Relaxed surfaces of Sc6Se2S3 (C2/m)

Miller indices refer to the conventional cell with roughly a = 6.4 Å, b = 11.1 Å, c = 6.5 Å, beta = 109.3°. A slab's termination, or an adsorbate's site, needn't be the most stable one. Unless it was free, the lattice is the bulk crystal's, which may come from another functional.

A (10-1) slab (9 S, 18 Sc and 6 Se atoms), relaxed in RPBE:
33
Lattice="7.5489 0 0 0 11.2364 0 0 0 20.4444" pbc="T T F"
Se 7.521 1.912 7.239
Se 7.521 9.325 7.239
S 3.758 5.618 7.358
S 3.722 1.85 7.517
S 3.722 9.386 7.517
Sc 1.972 3.716 7.68
Sc 1.972 7.521 7.68
Sc 5.55 0 7.79
Sc 5.523 3.729 7.765
Sc 5.523 7.508 7.765
Sc 1.902 0 8.19
Sc 3.864 5.618 10.116
S 5.618 0 10.222
Sc 7.466 1.845 10.194
S 5.618 3.689 10.222
Se 1.844 3.783 10.222
Se 1.844 7.453 10.222
S 5.618 7.548 10.222
Sc 7.466 9.392 10.194
Sc 3.77 1.845 10.25
Sc 7.372 5.618 10.328
Sc 3.77 9.392 10.25
Sc 1.785 0 12.254
Sc 5.686 0 12.654
Sc 5.713 3.729 12.68
Sc 5.713 7.508 12.68
Sc 1.715 3.716 12.764
Sc 1.715 7.521 12.764
S 7.514 1.85 12.928
S 7.514 9.386 12.928
S 7.478 5.618 13.086
Se 3.715 1.912 13.205
Se 3.715 9.325 13.205

A (10-1) slab with H added as an adsorbate (1 H, 9 S, 18 Sc and 6 Se atoms), relaxed in RPBE with the first 22 atoms held:
34
Lattice="7.5489 0 0 0 11.2364 0 0 0 20.4444" pbc="T T F"
Se 7.521 1.912 5.989
Se 7.521 9.325 5.989
S 3.758 5.618 6.108
S 3.722 1.85 6.267
S 3.722 9.386 6.267
Sc 1.972 3.716 6.43
Sc 1.972 7.521 6.43
Sc 5.55 0 6.54
Sc 5.523 3.729 6.515
Sc 5.523 7.508 6.515
Sc 1.902 0 6.94
Sc 7.466 1.845 8.944
Sc 3.864 5.618 8.866
Sc 7.466 9.392 8.944
S 5.618 0 8.972
Sc 3.77 1.845 9
S 5.618 3.689 8.972
Se 1.844 3.783 8.972
Se 1.844 7.453 8.972
S 5.618 7.548 8.972
Sc 3.77 9.392 9
Sc 7.372 5.618 9.078
H 2.716 0 8.961
Sc 1.8 0 10.9
Sc 5.693 0 11.403
Sc 5.719 3.725 11.424
Sc 5.719 7.512 11.424
Sc 1.719 3.705 11.51
Sc 1.719 7.532 11.51
S 7.522 1.843 11.664
S 7.522 9.393 11.664
S 7.488 5.618 11.834
Se 3.72 1.909 11.942
Se 3.72 9.327 11.942

A (10-1) slab with H added as an adsorbate (1 H, 9 S, 18 Sc and 6 Se atoms), relaxed in RPBE with the first 22 atoms held:
34
Lattice="7.5489 0 0 0 11.2364 0 0 0 20.4444" pbc="T T F"
Se 7.521 1.912 5.989
Se 7.521 9.325 5.989
S 3.758 5.618 6.108
S 3.722 1.85 6.267
S 3.722 9.386 6.267
Sc 1.972 3.716 6.43
Sc 1.972 7.521 6.43
Sc 5.55 0 6.54
Sc 5.523 3.729 6.515
Sc 5.523 7.508 6.515
Sc 1.902 0 6.94
Sc 7.466 1.845 8.944
Sc 3.864 5.618 8.866
Sc 7.466 9.392 8.944
S 5.618 0 8.972
Sc 3.77 1.845 9
S 5.618 3.689 8.972
Se 1.844 3.783 8.972
Se 1.844 7.453 8.972
S 5.618 7.548 8.972
Sc 3.77 9.392 9
Sc 7.372 5.618 9.078
Sc 1.761 0 11
H 4.394 5.619 11.125
Sc 5.609 0 11.402
Sc 5.679 3.822 11.405
Sc 5.678 7.414 11.405
Sc 1.607 3.619 11.502
Sc 1.606 7.617 11.502
S 7.442 1.817 11.685
S 7.442 9.418 11.685
S 7.514 5.618 11.863
Se 3.687 1.951 11.975
Se 3.688 9.283 11.976

A (10-1) slab with OH added as an adsorbate (1 H, 1 O, 9 S, 18 Sc and 6 Se atoms), relaxed in RPBE with the first 22 atoms held:
35
Lattice="7.5489 0 0 0 11.2364 0 0 0 20.4444" pbc="T T F"
Se 7.521 1.912 5.989
Se 7.521 9.325 5.989
S 3.758 5.618 6.108
S 3.722 1.85 6.267
S 3.722 9.386 6.267
Sc 1.972 3.716 6.43
Sc 1.972 7.521 6.43
Sc 5.55 0 6.54
Sc 5.523 3.729 6.515
Sc 5.523 7.508 6.515
Sc 1.902 0 6.94
Sc 7.466 1.845 8.944
Sc 3.864 5.618 8.866
Sc 7.466 9.392 8.944
S 5.618 0 8.972
Sc 3.77 1.845 9
S 5.618 3.689 8.972
Se 1.844 3.783 8.972
Se 1.844 7.453 8.972
S 5.618 7.548 8.972
Sc 3.77 9.392 9
Sc 7.372 5.618 9.078
Sc 1.803 0 11.011
Sc 5.726 0 11.403
Sc 5.715 3.633 11.404
Sc 5.716 7.603 11.404
Sc 1.794 3.97 11.609
Sc 1.795 7.262 11.608
S 0.035 1.874 11.665
S 7.268 5.618 11.75
S 0.036 9.361 11.665
Se 3.715 1.91 11.948
Se 3.715 9.324 11.948
O 2.425 5.616 12.858
H 3.4 5.615 12.909

A (10-1) slab with OH added as an adsorbate (1 H, 1 O, 9 S, 18 Sc and 6 Se atoms), relaxed in RPBE with the first 22 atoms held:
35
Lattice="7.5489 0 0 0 11.2364 0 0 0 20.4444" pbc="T T F"
Se 7.521 1.912 5.989
Se 7.521 9.325 5.989
S 3.758 5.618 6.108
S 3.722 1.85 6.267
S 3.722 9.386 6.267
Sc 1.972 3.716 6.43
Sc 1.972 7.521 6.43
Sc 5.55 0 6.54
Sc 5.523 3.729 6.515
Sc 5.523 7.508 6.515
Sc 1.902 0 6.94
Sc 7.466 1.845 8.944
Sc 3.864 5.618 8.866
Sc 7.466 9.392 8.944
S 5.618 0 8.972
Sc 3.77 1.845 9
S 5.618 3.689 8.972
Se 1.844 3.783 8.972
Se 1.844 7.453 8.972
S 5.618 7.548 8.972
Sc 3.77 9.392 9
Sc 7.372 5.618 9.078
Sc 1.772 0 11.015
Sc 5.67 0 11.4
Sc 1.722 3.601 11.489
Sc 5.648 3.979 11.524
Sc 5.648 7.257 11.524
Sc 1.722 7.635 11.489
S 7.455 1.863 11.676
S 0.179 5.618 11.743
S 7.455 9.373 11.676
Se 3.731 1.909 11.957
Se 3.731 9.328 11.957
H 4.034 5.618 12.797
O 5.011 5.618 12.783

A (131) slab (9 S, 18 Sc and 6 Se atoms), relaxed in RPBE:
33
Lattice="8.4388 0 0 3.4827 10.0733 0 0 0 20.4088" pbc="T T F"
Se 6.425 6.267 7.212
Se 4.725 9.697 7.22
S 4.684 1.288 7.384
S 2.975 4.64 7.464
S 9.824 7.967 7.514
Sc 7.111 0.334 7.675
Sc 2.23 2.146 7.746
Sc 5.385 3.807 7.655
Sc 7.314 8.845 7.729
Sc 9.031 5.534 7.795
Sc 3.842 7.11 8.179
Sc 4.574 1.225 10.124
Se 7.191 0.445 10.213
S 2.147 2.11 10.204
Se 5.541 3.775 10.196
Sc 2.938 4.634 10.228
S 8.883 5.478 10.232
Sc 6.421 6.37 10.161
Sc 9.794 7.923 10.247
S 7.332 8.815 10.177
Sc 4.838 9.659 10.181
Sc 8.158 2.995 10.285
Sc 3.934 7.183 12.229
Sc 7.184 8.759 12.613
Sc 2.063 2.074 12.663
Sc 5.621 3.886 12.733
Sc 8.901 5.448 12.68
Sc 7.347 0.413 12.754
S 6.391 6.327 12.895
S 4.801 9.653 12.944
S 8.048 2.931 13.024
Se 3.05 4.596 13.189
Se 9.789 8.026 13.197

A (131) slab with H added as an adsorbate (1 H, 9 S, 18 Sc and 6 Se atoms), relaxed in RPBE with the first 22 atoms held:
34
Lattice="8.4388 0 0 3.4827 10.0733 0 0 0 20.4088" pbc="T T F"
Se 6.425 6.267 5.962
Se 4.725 9.697 5.97
S 4.684 1.288 6.134
S 2.975 4.64 6.214
S 9.824 7.967 6.264
Sc 7.111 0.334 6.425
Sc 5.385 3.807 6.405
Sc 2.23 2.146 6.496
Sc 9.031 5.534 6.545
Sc 7.314 8.845 6.479
Sc 3.842 7.11 6.929
Sc 4.574 1.225 8.874
Se 5.541 3.775 8.946
Sc 6.421 6.37 8.911
S 7.332 8.815 8.927
Sc 4.838 9.659 8.931
Se 7.191 0.445 8.963
S 2.147 2.11 8.954
Sc 8.158 2.995 9.035
Sc 2.938 4.634 8.978
S 8.883 5.478 8.982
Sc 9.794 7.923 8.997
H 3.112 6.723 8.967
Sc 3.928 7.174 10.894
Sc 2.058 2.084 11.409
Sc 8.882 5.439 11.43
Sc 7.185 8.753 11.361
Sc 7.349 0.405 11.499
Sc 5.615 3.892 11.48
S 6.383 6.328 11.633
S 4.801 9.651 11.684
S 8.04 2.929 11.774
Se 3.045 4.603 11.926
Se 9.791 8.018 11.931

A (131) slab with H added as an adsorbate (1 H, 9 S, 18 Sc and 6 Se atoms), relaxed in RPBE with the first 22 atoms held:
34
Lattice="8.4388 0 0 3.4827 10.0733 0 0 0 20.4088" pbc="T T F"
Se 6.425 6.267 5.962
Se 4.725 9.697 5.97
S 4.684 1.288 6.134
S 2.975 4.64 6.214
S 9.824 7.967 6.264
Sc 7.111 0.334 6.425
Sc 5.385 3.807 6.405
Sc 2.23 2.146 6.496
Sc 9.031 5.534 6.545
Sc 7.314 8.845 6.479
Sc 3.842 7.11 6.929
Sc 4.574 1.225 8.874
Se 5.541 3.775 8.946
Sc 6.421 6.37 8.911
S 7.332 8.815 8.927
Sc 4.838 9.659 8.931
Se 7.191 0.445 8.963
S 2.147 2.11 8.954
Sc 8.158 2.995 9.035
Sc 2.938 4.634 8.978
S 8.883 5.478 8.982
Sc 9.794 7.923 8.997
Sc 3.952 7.175 10.97
H 4.109 0.989 11.112
Sc 7.224 8.856 11.338
Sc 2.13 2.022 11.387
Sc 8.931 5.457 11.427
Sc 7.463 0.382 11.488
Sc 5.685 4.036 11.471
S 6.439 6.399 11.665
S 4.84 9.632 11.712
S 8.052 2.93 11.784
Se 3.083 4.57 11.958
Se 9.809 8.053 11.97

A (131) slab with OH added as an adsorbate (1 H, 1 O, 9 S, 18 Sc and 6 Se atoms), relaxed in RPBE with the first 22 atoms held:
35
Lattice="8.4388 0 0 3.4827 10.0733 0 0 0 20.4088" pbc="T T F"
Se 6.425 6.267 5.962
Se 4.725 9.697 5.97
S 4.684 1.288 6.134
S 2.975 4.64 6.214
S 9.824 7.967 6.264
Sc 7.111 0.334 6.425
Sc 5.385 3.807 6.405
Sc 2.23 2.146 6.496
Sc 9.031 5.534 6.545
Sc 7.314 8.845 6.479
Sc 3.842 7.11 6.929
Sc 4.574 1.225 8.874
Se 5.541 3.775 8.946
Sc 6.421 6.37 8.911
S 7.332 8.815 8.927
Sc 4.838 9.659 8.931
Se 7.191 0.445 8.963
S 2.147 2.11 8.954
Sc 8.158 2.995 9.035
Sc 2.938 4.634 8.978
S 8.883 5.478 8.982
Sc 9.794 7.923 8.997
Sc 3.923 7.174 10.992
Sc 2.118 2.024 11.386
Sc 8.955 5.52 11.416
Sc 7.091 8.694 11.356
Sc 7.165 0.619 11.592
Sc 5.65 3.582 11.579
S 6.358 6.236 11.627
S 8.23 3.036 11.678
S 4.699 9.648 11.684
Se 3.083 4.577 11.912
Se 9.735 8.094 11.936
H 4.971 1.369 12.793
O 5.841 1.822 12.801

A (131) slab with OH added as an adsorbate (1 H, 1 O, 9 S, 18 Sc and 6 Se atoms), relaxed in RPBE with the first 22 atoms held:
35
Lattice="8.4388 0 0 3.4827 10.0733 0 0 0 20.4088" pbc="T T F"
Se 6.425 6.267 5.962
Se 4.725 9.697 5.97
S 4.684 1.288 6.134
S 2.975 4.64 6.214
S 9.824 7.967 6.264
Sc 7.111 0.334 6.425
Sc 5.385 3.807 6.405
Sc 2.23 2.146 6.496
Sc 9.031 5.534 6.545
Sc 7.314 8.845 6.479
Sc 3.842 7.11 6.929
Sc 4.574 1.225 8.874
Se 5.541 3.775 8.946
Sc 6.421 6.37 8.911
S 7.332 8.815 8.927
Sc 4.838 9.659 8.931
Se 7.191 0.445 8.963
S 2.147 2.11 8.954
Sc 8.158 2.995 9.035
Sc 2.938 4.634 8.978
S 8.883 5.478 8.982
Sc 9.794 7.923 8.997
Sc 3.889 7.117 10.947
Sc 8.918 5.463 11.427
Sc 7.275 0.473 11.487
Sc 2.205 1.884 11.497
Sc 5.682 3.954 11.481
Sc 7.141 8.985 11.454
S 6.417 6.396 11.635
S 4.616 9.535 11.563
S 8.114 2.942 11.768
Se 3.08 4.551 11.934
Se 9.764 8.049 11.931
O 3.503 0.672 12.711
H 4.378 1.117 12.714
